Relaxed structures from a DFT study of the reaction AlH3(N(CH3)3)* → AlH2(N(CH3)3)* + H* on Al/Ni-terminated NiAl(110) precovered with 6.4 Cl per nm²

They can include metastable forms and reference structures, such as a clean host or a free molecule. Learned potentials proposed many of the starting structures, and made any amorphous part.

A slab (Al32Cl6Ni32), relaxed in rev-vdW-DF2 with the first 32 atoms held:
70
Lattice="9.9787 0 0 -3.3262 9.408 0 0 0 25" pbc="T T F"
Ni 0 0 6
Al 2.495 0 6
Ni 4.989 0 6
Al 7.484 0 6
Al -0.832 2.352 6
Ni 1.663 2.352 6
Al 4.158 2.352 6
Ni 6.652 2.352 6
Ni -1.663 4.704 6
Al 0.832 4.704 6
Ni 3.326 4.704 6
Al 5.821 4.704 6
Al -2.495 7.056 6
Ni 0 7.056 6
Al 2.495 7.056 6
Ni 4.989 7.056 6
Al 0.832 1.176 8.037
Ni 3.326 1.176 8.037
Al 5.821 1.176 8.037
Ni 8.316 1.176 8.037
Ni 0 3.528 8.037
Al 2.495 3.528 8.037
Ni 4.989 3.528 8.037
Al 7.484 3.528 8.037
Al -0.832 5.88 8.037
Ni 1.663 5.88 8.037
Al 4.158 5.88 8.037
Ni 6.653 5.88 8.037
Ni -1.663 8.232 8.037
Al 0.832 8.232 8.037
Ni 3.326 8.232 8.037
Al 5.821 8.232 8.037
Al 7.492 0.025 10.005
Ni 1.663 2.343 10.027
Al -0.83 2.355 9.993
Al 4.154 2.36 9.993
Al 0.803 4.706 10.016
Al 2.495 7.053 10.039
Ni -3.301 9.383 10.04
Al -0.823 9.399 10.019
Ni 4.993 0.021 10.096
Ni 6.662 2.4 10.118
Ni 3.304 4.687 10.115
Al 5.798 4.716 10.065
Ni 8.263 4.684 10.127
Al -2.491 7.048 10.065
Ni 0.005 7.037 10.129
Ni 4.988 7.088 10.143
Ni 3.323 1.177 11.892
Ni 8.349 1.237 11.896
Ni -0.057 3.499 11.921
Ni 4.954 3.48 11.945
Ni 1.61 5.855 11.936
Ni 3.392 8.275 11.89
Ni 6.664 5.843 11.988
Ni -1.669 8.332 11.954
Al 0.793 1.199 12.13
Al 5.87 1.186 12.108
Al 2.355 3.523 12.113
Al -0.828 5.842 12.181
Al 4.161 5.877 12.168
Al 0.84 8.253 12.161
Al 5.824 8.31 12.202
Al 7.465 3.531 12.454
Cl 3.676 2.624 13.82
Cl 2.749 5.8 14.004
Cl 6.029 6.873 14.028
Cl -0.672 7.45 13.984
Cl 2.435 9.151 13.971
Cl 7.393 3.314 14.627
